Relaxed point defects in Cu2PLiSe4 (I-4)

Each is one defect in a periodic cell, named by the atoms that it adds and removes. Nearby atoms may have rearranged, and its site needn't be the most stable one. Unless it was free, the lattice is the bulk crystal's, which may come from another functional.

One Se vacancy (Cu12Li6P6Se23, charge -2), loosely relaxed in r2SCAN:
47
Lattice="2.7515 -8.2545 -5.537 2.7515 8.2545 -5.537 8.2545 -2.7515 5.537" pbc="T T T"
Cu 5.513 -0.062 -10.996
Cu 5.562 -2.908 -8.357
Li 8.239 -0.138 -8.368
Cu 5.49 2.693 -8.262
Se 4.109 -4.191 -6.925
Se 6.649 -1.34 -6.917
Se 4.12 1.284 -6.938
P 5.394 -5.444 -5.577
Cu 8.156 -2.785 -5.629
P 10.988 -0.032 -5.504
P 5.441 0.056 -5.485
P 5.638 5.444 -5.456
Cu 2.903 2.631 -5.332
Se 3.964 -1.332 -4.421
Se 9.483 -1.189 -4.26
Se 4.163 -6.785 -4.204
Se 6.724 -4.162 -4.222
Se 12.341 -4.257 -4.116
Se 4.447 4.055 -4.052
Li 5.911 2.045 -2.961
Li 10.832 -2.739 -2.828
Li 5.455 -2.449 -2.81
Cu 8.071 -5.425 -2.738
Cu 2.829 -0.058 -2.696
Li 11.127 2.689 -2.705
Cu 8.209 5.371 -2.696
Cu 8.681 0.05 -2.446
Se 6.456 -0.326 -2.188
Se 6.935 -6.998 -1.358
Se 9.457 -9.678 -1.252
Se 4.106 -4.117 -1.346
Se 9.374 -4.019 -1.324
Se 3.97 1.486 -1.252
Se 6.927 3.91 -1.336
Se 1.593 -1.487 -1.216
Se 9.767 1.477 -1.049
Cu 5.965 -5.127 -0.29
Cu 10.833 -5.52 -0.163
P 8.165 -2.602 0.036
Cu 5.615 0.073 -0.01
P 8.268 2.74 0.084
Se 9.603 -7.037 1.292
Se 4.274 -1.492 1.293
Se 6.876 1.523 1.409
Se 7.063 -4.045 1.486
Se 9.623 -1.529 1.457
Li 8.156 -0.098 2.756

One Li vacancy (Cu12Li5P6Se24, charge -1), relaxed in r2SCAN:
47
Lattice="2.7515 -8.2545 -5.537 2.7515 8.2545 -5.537 8.2545 -2.7515 5.537" pbc="T T T"
Cu 5.541 -2.834 -8.369
Li 8.247 -0.02 -8.314
Cu 5.496 2.741 -8.278
Se 4.222 -4.176 -6.868
Se 6.745 -1.354 -6.862
Se 4.25 1.311 -6.823
P 5.512 -5.52 -5.583
Cu 8.304 -2.824 -5.615
P 5.551 0.006 -5.502
P 10.98 -0.003 -5.538
Cu 8.173 2.718 -5.459
Cu 2.842 2.814 -5.452
P 5.478 5.513 -5.508
Se 4.167 -6.758 -4.229
Se 12.369 -4.255 -4.217
Se 6.83 -4.245 -4.241
Se 4.17 -1.261 -4.219
Se 9.636 -1.278 -4.244
Se 6.698 1.336 -4.101
Se 4.359 4.174 -4.107
Cu 8.235 -5.518 -2.78
Li 5.506 -2.755 -2.769
Li 11.011 -2.757 -2.777
Cu 8.242 0.063 -2.814
Li 10.987 2.758 -2.779
Cu 2.829 0.043 -2.7
Cu 8.15 5.468 -2.724
Se 4.087 1.601 -1.43
Se 6.916 3.896 -1.436
Se 9.458 -9.604 -1.321
Se 6.958 -6.91 -1.294
Se 3.996 -4.062 -1.301
Se 9.487 -4.082 -1.314
Se 1.502 -1.405 -1.338
Se 7.012 -1.397 -1.331
Se 9.55 1.397 -1.277
Cu 5.457 0.088 -0.076
Cu 11.003 -5.494 -0.001
P 8.248 -2.729 0.009
Cu 0.002 0.007 -0.004
P 8.258 2.778 -0.04
Se 9.583 -7.008 1.322
Se 6.891 -3.986 1.322
Se 4.114 -1.45 1.274
Se 9.624 -1.504 1.33
Se 6.935 1.498 1.296
Li 8.237 -0.031 2.752

One P vacancy (Cu12Li6P5Se24, charge -5), loosely relaxed in r2SCAN:
47
Lattice="2.7515 -8.2545 -5.537 2.7515 8.2545 -5.537 8.2545 -2.7515 5.537" pbc="T T T"
Cu 5.463 -0.001 -10.894
Cu 5.716 -2.787 -8.269
Li 8.213 -0.135 -8.277
Cu 5.323 2.831 -8.309
Se 4.286 -4.185 -6.882
Se 6.742 -1.295 -6.861
Se 4.214 1.349 -6.944
Cu 8.169 -2.678 -5.708
P 5.51 -5.514 -5.527
Cu 2.89 -2.579 -5.514
P 10.993 0.008 -5.534
P 5.509 5.455 -5.515
Cu 8.168 2.647 -5.381
Se 9.605 -1.243 -4.278
Se 4.211 4.142 -4.259
Se 6.861 -4.212 -4.218
Se 4.174 -1.231 -4.17
Se 6.775 1.233 -4.202
Se 4.14 -6.721 -4.103
Se 12.366 -4.291 -4.038
Cu 8.251 -5.487 -2.758
Li 5.391 -2.729 -2.816
Li 11.003 -2.579 -2.78
Cu 2.69 -0.148 -2.772
Cu 8.285 0.186 -2.832
Li 5.625 2.705 -2.769
Se 6.983 -6.945 -1.362
Se 9.528 -4.025 -1.358
Se 7.034 -1.366 -1.436
Se 3.974 1.38 -1.385
Se 9.545 -9.636 -1.292
Se 3.994 -4.108 -1.293
Se 6.981 4.124 -1.268
Se 1.414 -1.426 -1.2
Se 9.567 1.418 -1.217
Cu 11.053 -0.144 -0.109
Cu 5.515 -0.009 -0.105
P 8.25 -2.715 -0.022
P 8.284 2.79 0.019
Se 9.676 -6.868 1.136
Se 6.907 -4.09 1.272
Se 4.153 -1.471 1.296
Se 6.902 1.48 1.288
Se 9.593 -1.482 1.354
Cu 5.539 -2.791 2.748
Li 8.307 -5.57 2.752
Li 8.243 0.004 2.78

One P vacancy (Cu12Li6P5Se24, charge -4, atomic moments summing to 0.8 μB), loosely relaxed in r2SCAN:
47
Lattice="2.7515 -8.2545 -5.537 2.7515 8.2545 -5.537 8.2545 -2.7515 5.537" pbc="T T T"
Cu 5.458 0.011 -10.916
Li 8.241 -0.075 -8.298
Cu 5.365 2.816 -8.314
Cu 5.692 -2.791 -8.247
Se 4.202 1.358 -6.964
Se 4.261 -4.176 -6.86
Se 6.771 -1.283 -6.905
Cu 8.157 -2.674 -5.659
Cu 2.826 2.648 -5.616
P 5.513 -5.5 -5.534
Cu 2.86 -2.589 -5.478
P 5.506 5.464 -5.512
Cu 8.208 2.663 -5.381
Se 9.618 -1.246 -4.258
Se 6.806 1.215 -4.26
Se 6.842 -4.207 -4.203
Se 4.184 -1.201 -4.21
Se 4.226 4.147 -4.207
Se 4.159 -6.716 -4.138
Se 12.356 -4.305 -4.078
Cu 8.26 -5.48 -2.768
Li 5.359 -2.705 -2.815
Li 11.004 -2.638 -2.79
Cu 2.695 -0.182 -2.775
Cu 8.269 0.175 -2.835
Li 5.651 2.644 -2.767
Se 7.003 -6.932 -1.353
Se 7.017 -1.37 -1.426
Se 3.952 1.373 -1.381
Se 9.537 -9.631 -1.297
Se 3.996 -4.101 -1.274
Se 9.52 -4.033 -1.344
Se 6.976 4.116 -1.269
Se 1.407 -1.439 -1.197
Se 9.56 1.409 -1.231
Cu 5.496 -0.014 -0.095
P 8.244 -8.248 -0.003
P 8.251 -2.7 -0.03
P 8.276 2.776 0.018
Se 9.657 -6.893 1.173
Se 6.919 -4.057 1.274
Se 4.135 -1.483 1.304
Se 9.604 -1.49 1.346
Se 6.897 1.477 1.284
Li 8.291 -5.552 2.749
Cu 5.533 -2.791 2.754
Li 8.249 0 2.772

One interstitial Se atom (Cu12Li6P6Se25, charge -2), loosely relaxed in r2SCAN:
49
Lattice="2.7515 -8.2545 -5.537 2.7515 8.2545 -5.537 8.2545 -2.7515 5.537" pbc="T T T"
Cu 5.494 -2.738 -8.321
Cu 5.391 2.738 -8.269
Se 4.086 1.265 -6.972
Se 6.773 -1.306 -6.929
Se 4.201 -4.075 -6.822
P 5.439 -0.002 -5.652
Cu 2.843 -8.185 -5.53
P 5.491 -5.365 -5.499
Cu 8.223 -2.701 -5.504
Cu 2.825 2.731 -5.433
Se 6.751 1.481 -4.614
Se 4.222 -1.36 -4.331
Se 4.167 -6.657 -4.175
Se 12.407 -4.128 -4.219
Se 9.557 -1.125 -4.229
Se 4.205 4.252 -4.197
Se 6.841 -4.135 -4.136
Cu 8.163 0.396 -3.014
Li 5.485 -8.258 -2.884
Li 10.784 -2.805 -2.871
Cu 8.308 -5.413 -2.789
Li 5.499 2.564 -2.758
Cu 8.285 5.364 -2.713
Li 5.608 -2.695 -2.587
Cu 3.254 -0.058 -2.58
Se 6.328 -0.565 -1.877
Se 7.044 -6.965 -1.474
Se 3.935 -4.021 -1.389
Se 9.526 -9.615 -1.32
Se 1.651 -1.306 -1.268
Se 9.551 1.462 -1.289
Se 6.952 4.054 -1.259
Se 9.488 -4.094 -1.231
Se 4.162 1.467 -0.983
P 7.476 -3.315 -0.489
Cu 5.617 -5.437 -0.25
P 8.244 -8.251 -0.048
Cu 10.931 -5.504 0.003
P 8.323 2.817 0.033
P 2.804 -2.713 0.064
Se 8.018 -1.24 0.134
Cu 5.753 -0.025 0.332
Se 9.569 -7.005 1.293
Se 4.2 -1.522 1.414
Se 6.876 -4.323 1.474
Se 7.112 1.622 1.48
Se 10.036 -1.441 1.707
Li 8.419 -0.073 2.807
Li 8.441 -5.509 2.91

One interstitial Se atom (Cu12Li6P6Se25, charge -1, atomic moments summing to 0.8 μB), loosely relaxed in r2SCAN:
49
Lattice="2.7515 -8.2545 -5.537 2.7515 8.2545 -5.537 8.2545 -2.7515 5.537" pbc="T T T"
Cu 5.494 -2.744 -8.323
Cu 5.39 2.739 -8.264
Se 4.091 1.268 -6.958
Se 6.767 -1.32 -6.921
Se 4.221 -4.094 -6.815
P 5.431 -0.02 -5.665
Cu 2.836 -8.193 -5.523
P 5.479 -5.366 -5.46
Cu 8.227 -2.715 -5.508
Cu 2.831 2.752 -5.422
Se 6.736 1.446 -4.578
Se 4.187 -1.362 -4.348
Se 4.156 -6.669 -4.164
Se 12.4 -4.143 -4.214
Se 9.577 -1.139 -4.248
Se 4.223 4.273 -4.195
Se 6.834 -4.126 -4.129
Cu 8.196 0.412 -2.998
Li 5.479 -8.278 -2.884
Li 10.791 -2.806 -2.865
Cu 8.283 -5.421 -2.784
Li 5.497 2.592 -2.753
Cu 8.275 5.364 -2.719
Li 5.597 -2.672 -2.598
Cu 3.267 -0.048 -2.585
Se 6.305 -0.503 -1.888
Se 7.029 -6.98 -1.47
Se 3.952 -4.039 -1.379
Se 9.512 -9.622 -1.317
Se 1.658 -1.31 -1.267
Se 9.579 1.474 -1.285
Se 6.958 4.045 -1.258
Se 9.478 -4.105 -1.238
Se 4.145 1.505 -0.987
P 7.477 -3.323 -0.511
Cu 5.596 -5.476 -0.221
P 8.246 -8.249 -0.052
Cu 10.921 -5.537 -0.002
P 8.324 2.815 0.034
P 2.822 -2.711 0.054
Se 8.069 -1.229 0.062
Cu 5.787 0.009 0.326
Se 9.565 -7.011 1.298
Se 4.211 -1.518 1.4
Se 6.875 -4.301 1.451
Se 7.117 1.624 1.511
Se 10.016 -1.444 1.678
Li 8.41 -0.079 2.832
Li 8.448 -5.485 2.891

One interstitial P atom (Cu12Li6P7Se24, charge +3), relaxed in r2SCAN:
49
Lattice="2.7515 -8.2545 -5.537 2.7515 8.2545 -5.537 8.2545 -2.7515 5.537" pbc="T T T"
Cu 5.483 2.737 -8.239
Cu 5.814 -3.009 -7.805
Se 6.812 -1.207 -6.797
Se 4.174 1.394 -6.805
Se 4.142 -4.127 -6.576
Cu 8.21 -2.736 -5.522
P 11.03 -0.041 -5.524
P 5.438 0.051 -5.491
P 5.546 -5.518 -5.419
Se 12.393 -4.364 -4.546
Se 6.86 1.256 -4.258
Se 6.918 -4.286 -4.165
Se 9.748 -1.377 -4.218
Se 4.166 -1.214 -4.158
Se 4.266 4.367 -4.222
Se 4.179 -6.752 -4.13
Cu 8.211 -0.157 -2.892
Li 5.565 -8.216 -2.759
Cu 8.349 -5.588 -2.764
Li 11.143 -2.86 -2.77
Li 5.472 -2.832 -2.842
Cu 2.693 0.091 -2.838
Li 5.437 2.628 -2.824
Se 9.37 1.438 -1.588
Se 6.857 4.164 -1.494
Se 6.932 -1.476 -1.403
Se 1.501 -1.379 -1.412
Se 9.506 -9.648 -1.317
Se 7.06 -6.957 -1.302
Se 4.004 -4.088 -1.277
Se 9.51 -4.075 -1.342
Se 3.931 1.449 -1.323
P 8.043 2.751 -0.308
P 2.914 -2.53 -0.153
P 8.205 -2.761 -0.076
Cu 5.541 0.042 -0.114
Cu 0.162 0.122 -0.095
Cu 5.557 -5.522 -0.012
Cu 10.864 0.182 -0.026
Cu 10.879 -5.377 0.147
Se 9.517 -1.492 1.24
Se 6.927 1.479 1.208
Se 9.611 -7.046 1.345
Se 6.929 -4.015 1.274
Se 4.156 -1.369 1.271
P 10.127 1.668 1.558
Li 8.287 -5.495 2.664
Cu 5.506 -2.72 2.659
Li 8.25 -0.026 2.833

One interstitial P atom (Cu12Li6P7Se24, charge +1), loosely relaxed in r2SCAN:
49
Lattice="2.7515 -8.2545 -5.537 2.7515 8.2545 -5.537 8.2545 -2.7515 5.537" pbc="T T T"
Cu 5.338 -2.501 -8.263
Li 8.227 0.027 -8.276
Se 4.315 -4.169 -6.84
Se 6.823 -1.34 -6.759
Se 4.409 1.505 -6.585
P 5.644 -5.511 -5.565
Cu 8.326 -2.863 -5.546
Cu 2.772 -2.782 -5.52
Cu 8.224 2.658 -5.533
P 5.39 5.476 -5.519
P 5.561 -0.01 -5.422
Se 4.261 -6.717 -4.294
Se 9.75 -1.348 -4.304
Se 6.968 -4.317 -4.194
Se 4.193 -1.314 -4.182
Se 4.017 4.334 -4.151
Se 6.944 1.177 -4.111
Se 12.674 -3.331 -3.896
P 11.435 -5.091 -3.631
Cu 8.48 -5.633 -2.862
Li 5.483 2.778 -2.879
Cu 2.836 -5.524 -2.781
Li 5.456 -2.929 -2.822
Cu 8.375 -0.166 -2.756
Cu 2.726 -0.08 -2.776
Li 10.936 2.663 -2.823
Cu 8.225 5.477 -2.812
Li 10.916 -2.302 -2.324
Se 9.499 -9.545 -1.455
Se 6.989 -1.588 -1.429
Se 1.417 -1.486 -1.38
Se 4.014 1.388 -1.418
Se 7.043 -6.913 -1.346
Se 9.557 -4.11 -1.327
Se 9.523 1.316 -1.284
Se 7.036 3.978 -1.33
Se 3.96 -4.088 -1.238
Cu 5.294 -0.314 -0.218
Cu 0.122 0.183 -0.239
P 8.286 -8.258 -0.039
P 8.198 -2.83 -0.003
P 8.014 2.392 -0.042
Cu 10.921 -0.04 0.161
Se 6.659 1.038 1.144
Se 9.628 -7.048 1.324
Se 6.861 -4.084 1.294
Se 9.53 -1.59 1.347
Se 3.972 -1.55 1.335
Li 8.308 0.064 2.73

One interstitial P atom (Cu12Li6P7Se24, charge +2, atomic moments summing to 0.8 μB), loosely relaxed in r2SCAN:
49
Lattice="2.7515 -8.2545 -5.537 2.7515 8.2545 -5.537 8.2545 -2.7515 5.537" pbc="T T T"
Li 8.415 -0.347 -8.321
Cu 5.475 2.591 -8.287
Cu 5.318 -2.948 -7.417
Se 6.565 -1.139 -6.807
Se 4.095 1.56 -6.657
Se 3.91 -4.437 -6.426
Cu 8.078 -2.71 -5.615
P 11.013 -0.09 -5.58
P 5.498 -5.635 -5.381
P 5.349 0.16 -5.407
Se 12.449 -4.373 -4.467
Se 9.687 -1.407 -4.299
Se 6.882 -4.311 -4.219
Se 6.806 1.347 -4.202
Se 4.119 -1.196 -4.119
Se 4.265 -6.954 -4.016
P 2.471 4.556 -4.01
Se 4.619 5.13 -3.816
Cu 8.231 -0.121 -2.971
Li 5.51 -2.804 -2.898
Li 5.304 2.851 -2.903
Cu 8.302 -5.593 -2.772
Cu 2.645 0.099 -2.812
Li 11.158 -2.744 -2.712
Se 9.39 1.486 -1.651
Se 7.014 -1.507 -1.493
Se 6.905 4.166 -1.463
Se 7.012 -7.053 -1.386
Se 4.051 -4.132 -1.432
Se 9.542 -4.122 -1.366
Se 1.557 -1.433 -1.389
Se 3.926 1.476 -1.376
Se 9.554 -9.691 -1.309
Cu 5.683 0.138 -0.276
P 8.128 2.752 -0.284
P 3.081 -2.551 -0.207
Cu 5.509 -5.57 -0.094
P 8.2 -2.815 -0.105
Cu 0.149 0.01 -0.004
Cu 10.541 0.196 -0.017
Cu 10.871 -5.425 0.172
Se 4.444 -1.333 1.1
Se 6.914 -4.111 1.203
Se 9.441 -1.534 1.244
Se 6.967 1.525 1.173
Se 9.559 -7.138 1.372
Li 8.343 -5.462 2.643
Cu 5.565 -2.765 2.65
Li 8.186 -0.03 2.724

Se in place of one Li atom (Cu12Li5P6Se25, charge +1), loosely relaxed in r2SCAN:
48
Lattice="2.7515 -8.2545 -5.537 2.7515 8.2545 -5.537 8.2545 -2.7515 5.537" pbc="T T T"
Cu 5.52 -2.921 -8.452
Cu 5.281 2.854 -8.231
Se 6.699 -1.397 -6.984
Se 4.114 -4.117 -6.898
Se 4.17 1.313 -6.842
Cu 8.251 -2.826 -5.705
P 5.539 0.001 -5.661
Cu 2.779 2.825 -5.449
P 5.205 -5.294 -5.348
Se 6.982 1.245 -4.447
Se 12.408 -4.287 -4.3
Se 4.197 -1.301 -4.311
Se 9.647 -1.342 -4.338
Se 6.758 -4.119 -4.204
Se 4.36 4.183 -4.229
Se 3.929 -6.673 -4.118
Li 5.403 -8.249 -2.869
Li 11.06 -2.77 -2.882
Cu 8.347 0.011 -2.878
Cu 8.148 -5.395 -2.762
Cu 8.19 5.372 -2.774
Li 5.543 -2.603 -2.682
Cu 3.122 0.098 -2.705
Se 5.062 1.597 -2.479
Se 9.44 -9.663 -1.362
Se 6.962 -6.965 -1.443
Se 3.965 -4.006 -1.417
Se 9.501 -4.021 -1.373
Se 1.542 -1.331 -1.415
Se 6.92 3.883 -1.444
Se 7.104 -1.327 -1.291
Se 9.579 1.399 -1.341
Se 3.708 1.222 -0.615
Cu 5.546 -5.405 -0.196
P 8.199 -8.277 -0.08
Cu 10.921 -5.437 -0.052
P 2.755 -2.694 -0.055
P 8.29 2.722 -0.062
P 8.321 -2.698 0
Cu 5.726 -0.127 0.256
Se 9.492 -6.976 1.236
Se 6.93 -3.987 1.22
Se 4.092 -1.516 1.351
Se 9.657 -1.494 1.37
Se 6.925 1.599 1.356
Li 8.238 -5.438 2.723
Li 8.17 -0.061 2.721
Cu 8.252 -2.74 5.483

Se in place of one Li atom (Cu12Li5P6Se25, charge +3), loosely relaxed in r2SCAN:
48
Lattice="2.7515 -8.2545 -5.537 2.7515 8.2545 -5.537 8.2545 -2.7515 5.537" pbc="T T T"
Cu 5.396 -2.647 -8.322
Cu 5.445 2.776 -8.265
Se 4.279 -4.246 -6.947
Se 6.773 -1.353 -6.869
Se 4.25 1.316 -6.821
Cu 8.373 -2.875 -5.672
P 5.519 -0.081 -5.577
P 5.464 -5.431 -5.461
P 10.919 0.024 -5.538
Cu 8.194 2.777 -5.494
Cu 2.857 2.755 -5.381
Se 4.094 -6.707 -4.26
Se 6.903 -4.242 -4.259
Se 12.354 -4.136 -4.307
Se 4.202 -1.4 -4.288
Se 9.541 -1.263 -4.277
Se 4.205 4.538 -4.275
Se 6.845 1.329 -4.117
Se 4.291 1.991 -3.319
Li 5.437 -8.196 -2.804
Cu 8.224 -5.515 -2.756
Li 5.58 -2.785 -2.763
Li 10.943 -2.722 -2.807
Cu 2.915 0.031 -2.816
Cu 8.273 0.059 -2.758
Cu 8.078 5.448 -2.717
Se 6.924 3.812 -1.481
Se 1.511 -1.323 -1.428
Se 9.344 -9.604 -1.33
Se 6.914 -6.881 -1.308
Se 9.526 -4.131 -1.32
Se 3.998 -4.032 -1.334
Se 7.075 -1.463 -1.326
Se 9.594 1.387 -1.252
Se 4.105 1.176 -1.008
Cu 11.003 -5.593 -0.067
P 2.853 -2.564 -0.097
P 8.263 -2.83 -0.014
P 8.298 2.762 -0.036
Cu 5.817 -0.084 0.181
Se 9.566 -7.019 1.293
Se 6.881 -3.98 1.342
Se 9.561 -1.546 1.329
Se 4.149 -1.382 1.328
Se 7.043 1.545 1.403
Li 8.231 -5.515 2.725
Li 8.199 -0.121 2.809
Cu 8.247 -2.687 5.413

Se in place of one Li atom (Cu12Li5P6Se25, charge -1), loosely relaxed in r2SCAN:
48
Lattice="2.7515 -8.2545 -5.537 2.7515 8.2545 -5.537 8.2545 -2.7515 5.537" pbc="T T T"
Cu 5.479 -2.932 -8.308
Cu 5.409 2.709 -8.231
Li 8.112 -0.093 -8.141
Se 4.103 -4.257 -6.833
Se 6.55 -1.42 -6.714
Se 4.155 1.342 -6.745
Cu 8.221 -2.973 -5.601
P 10.99 -0.182 -5.601
P 5.383 -5.565 -5.498
P 5.346 5.668 -5.504
Cu 13.657 -2.753 -5.386
P 5.166 -0.2 -5.409
Cu 2.847 2.927 -5.384
Se 7.974 1.472 -5.05
Se 9.625 -1.45 -4.31
Se 6.709 -4.256 -4.176
Se 3.827 -1.488 -4.16
Se 4.092 -6.804 -4.1
Se 12.321 -4.306 -4.119
Se 4.385 4.224 -4.067
Se 6.066 0.926 -3.674
Cu 8.424 0.161 -2.94
Cu 8.278 -5.39 -2.804
Cu 8.035 5.43 -2.809
Li 11.031 -2.727 -2.747
Li 5.529 -2.588 -2.72
Cu 2.716 0.028 -2.638
Se 7.195 -7.093 -1.505
Se 6.87 3.836 -1.476
Se 3.768 -3.799 -1.438
Se 9.476 -9.786 -1.319
Se 9.487 -4.01 -1.304
Se 1.299 -1.308 -1.271
Se 7.108 -1.265 -1.323
Se 9.588 1.452 -1.257
Se 3.975 1.591 -1.345
Cu 5.455 0.117 -0.067
Cu 10.779 -5.65 -0.027
P 8.344 -2.557 0.029
P 8.254 2.789 -0.044
Cu 5.187 -4.502 0.251
Se 9.461 -7.142 1.323
Se 4.043 -1.359 1.285
Se 6.909 1.547 1.289
Se 7.065 -3.801 1.37
Se 9.691 -1.353 1.379
Li 8.223 -5.513 2.705
Li 8.107 -0.067 2.756

Se in place of one Li atom (Cu12Li5P6Se25, charge -3), loosely relaxed in r2SCAN:
48
Lattice="2.7515 -8.2545 -5.537 2.7515 8.2545 -5.537 8.2545 -2.7515 5.537" pbc="T T T"
Cu 5.463 -0.047 -10.92
Cu 5.639 -3.063 -8.495
Li 8.214 -0.13 -8.351
Cu 5.317 2.853 -8.231
Se 6.932 -1.715 -7.034
Se 4.178 -4.186 -6.855
Se 3.749 1.73 -6.861
P 5.076 -0.183 -6.234
P 5.384 -5.503 -5.473
P 10.946 0.024 -5.538
P 5.5 5.501 -5.495
Cu 8.2 -2.756 -5.392
Se 6.921 0.841 -5.227
Cu 2.756 2.789 -4.986
Se 4.085 -1.171 -4.361
Se 9.557 -1.14 -4.17
Se 4.042 -6.732 -4.071
Se 6.681 -4.181 -4.107
Se 4.618 4.011 -4.073
Se 12.382 -4.282 -4
Se 6.584 1.44 -3.009
Cu 8.247 -5.394 -2.807
Li 10.963 -2.631 -2.789
Li 5.501 -2.394 -2.801
Cu 2.88 0.093 -2.702
Li 11.016 2.756 -2.68
Cu 8.162 5.453 -2.713
Cu 8.549 0.237 -2.496
Se 7.022 -6.946 -1.456
Se 3.988 -3.888 -1.474
Se 9.463 -4.016 -1.305
Se 1.517 -1.327 -1.252
Se 7.107 -1.267 -1.263
Se 4.032 1.662 -1.308
Se 9.465 -9.634 -1.233
Se 6.869 4.176 -1.168
Se 9.834 1.436 -0.961
Cu 5.465 -5.388 -0.269
Cu 10.962 -5.454 -0.053
Cu 5.492 0.156 -0.045
P 8.295 2.885 0.002
P 8.158 -2.785 0.083
Se 9.535 -6.903 1.234
Se 4.17 -1.442 1.245
Se 6.931 1.592 1.325
Se 6.79 -4.135 1.364
Se 9.441 -1.565 1.544
Li 8.092 0.036 2.824

Se in place of one Li atom (Cu12Li5P6Se25, charge +2, atomic moments summing to 0.8 μB), loosely relaxed in r2SCAN:
48
Lattice="2.7515 -8.2545 -5.537 2.7515 8.2545 -5.537 8.2545 -2.7515 5.537" pbc="T T T"
Cu 5.447 -2.663 -8.318
Cu 5.424 2.783 -8.251
Se 4.277 -4.21 -6.899
Se 6.777 -1.344 -6.851
Se 4.245 1.317 -6.811
Cu 8.372 -2.846 -5.672
P 10.959 0.005 -5.56
Cu 8.226 2.749 -5.563
P 5.544 -0.028 -5.546
P 5.429 -5.43 -5.419
Cu 2.829 2.788 -5.42
Se 12.349 -4.171 -4.28
Se 4.213 -1.344 -4.259
Se 9.616 -1.285 -4.282
Se 4.223 4.482 -4.277
Se 4.078 -6.721 -4.208
Se 6.903 -4.243 -4.243
Se 6.905 1.296 -4.202
Se 4.097 2.057 -3.155
Li 5.449 -8.228 -2.798
Cu 8.252 -5.515 -2.77
Li 5.567 -2.769 -2.786
Li 10.987 -2.726 -2.787
Cu 2.813 0.044 -2.788
Cu 8.316 0.052 -2.799
Cu 8.09 5.432 -2.708
Se 6.91 3.822 -1.462
Se 4.002 -4.024 -1.361
Se 7.077 -1.45 -1.368
Se 1.475 -1.348 -1.41
Se 9.397 -9.619 -1.349
Se 6.96 -6.914 -1.35
Se 9.531 -4.126 -1.33
Se 9.594 1.405 -1.28
Se 4.048 1.172 -0.96
P 2.851 -2.584 -0.098
Cu 11.022 -5.541 -0.037
P 8.238 -2.83 -0.042
P 8.29 2.758 -0.04
Cu 5.824 -0.108 0.165
Se 9.574 -7.012 1.28
Se 6.855 -3.989 1.299
Se 9.536 -1.537 1.287
Se 4.153 -1.4 1.324
Se 7.039 1.525 1.384
Li 8.214 -5.511 2.682
Li 8.243 -0.093 2.816
Cu 8.239 -2.703 5.455

Se in place of one Li atom (Cu12Li5P6Se25, charge -2, atomic moments summing to 0.7 μB), loosely relaxed in r2SCAN:
48
Lattice="2.7515 -8.2545 -5.537 2.7515 8.2545 -5.537 8.2545 -2.7515 5.537" pbc="T T T"
Cu 5.466 0.023 -10.883
Cu 5.521 -3.075 -8.48
Cu 5.429 2.733 -8.147
Se 7.2 -1.883 -7.295
Se 3.772 1.649 -6.793
Se 4.179 -4.103 -6.716
P 4.606 -0.39 -6.188
Se 6.742 0.217 -5.918
P 5.465 -5.467 -5.469
Cu 8.334 -2.923 -5.504
P 10.925 0.021 -5.454
Cu 8.229 2.874 -5.308
Cu 2.735 2.998 -5.104
Se 9.511 -1.221 -4.211
Se 4.157 -6.735 -4.084
Se 6.788 -4.174 -4.124
Se 3.956 -1.136 -4.11
Se 12.344 -4.26 -4.04
Se 4.557 4.096 -4.05
Se 6.833 1.651 -3.767
Li 5.649 -8.29 -2.802
Li 5.457 -2.57 -2.774
Li 10.895 -2.649 -2.768
Cu 8.253 -5.421 -2.703
Cu 8.347 0.274 -2.687
Cu 8.196 5.551 -2.673
Cu 2.689 0.183 -2.558
Se 4.052 1.701 -1.354
Se 4.021 -4.021 -1.308
Se 7.089 -1.286 -1.334
Se 6.992 3.961 -1.337
Se 9.455 -9.578 -1.191
Se 6.982 -6.826 -1.226
Se 9.482 -4.006 -1.211
Se 1.466 -1.355 -1.201
Se 9.667 1.498 -1.1
Cu 5.527 0.192 -0.111
P 8.288 2.828 0.04
P 2.792 -2.708 0.053
P 8.257 -2.612 0.088
Cu 10.87 -5.471 0.208
Se 4.241 -1.41 1.204
Se 9.517 -7.013 1.42
Se 6.94 -3.894 1.391
Se 6.904 1.581 1.35
Se 9.513 -1.34 1.517
Li 8.252 -5.424 2.82
Li 8.125 0.117 2.927

Se in place of one Cu atom (Cu11Li6P6Se25, charge +1), loosely relaxed in r2SCAN:
48
Lattice="2.7515 -8.2545 -5.537 2.7515 8.2545 -5.537 8.2545 -2.7515 5.537" pbc="T T T"
Cu 5.502 -2.728 -8.408
Li 8.147 -0.002 -8.414
Cu 5.284 2.852 -8.177
Se 4.276 -4.102 -6.921
Se 6.769 -1.35 -6.905
Se 4.197 1.221 -6.898
Se 2.998 -7.636 -5.763
P 5.678 -5.316 -5.676
Cu 8.322 -2.706 -5.598
P 5.528 -0.035 -5.566
Cu 8.235 2.746 -5.453
P 5.58 5.383 -5.455
P 10.831 0.164 -5.427
Se 12.247 -4.397 -4.341
Se 4.256 -6.404 -4.223
Se 6.958 -4.175 -4.234
Se 4.219 -1.321 -4.245
Se 9.664 -1.271 -4.192
Se 6.843 1.189 -4.207
Se 4.152 4.154 -4.242
Li 11.024 -2.892 -2.855
Li 5.495 -2.824 -2.773
Cu 2.85 -0.056 -2.79
Li 5.517 2.704 -2.811
Cu 8.238 -5.542 -2.75
Cu 8.181 -0.109 -2.729
Li 10.976 2.79 -2.574
Cu 8.326 5.494 -2.631
Se 9.325 -9.248 -1.37
Se 6.849 -6.867 -1.324
Se 4.047 -4.179 -1.272
Se 9.485 -4.111 -1.329
Se 6.942 -1.517 -1.282
Se 9.437 1.309 -1.316
Se 4.044 1.41 -1.318
Se 6.977 4.009 -1.337
Se 1.701 -1.496 -1.238
Cu 11.005 -5.479 -0.021
P 8.244 -2.801 0.026
Cu 10.992 -0.08 -0.037
P 8.167 2.614 0.006
Cu 5.453 -0.113 0.056
Se 9.626 -1.583 1.33
Se 6.829 1.365 1.329
Se 9.533 -6.88 1.351
Se 6.93 -4.038 1.393
Se 4.096 -1.573 1.417
Li 8.373 0.013 2.681
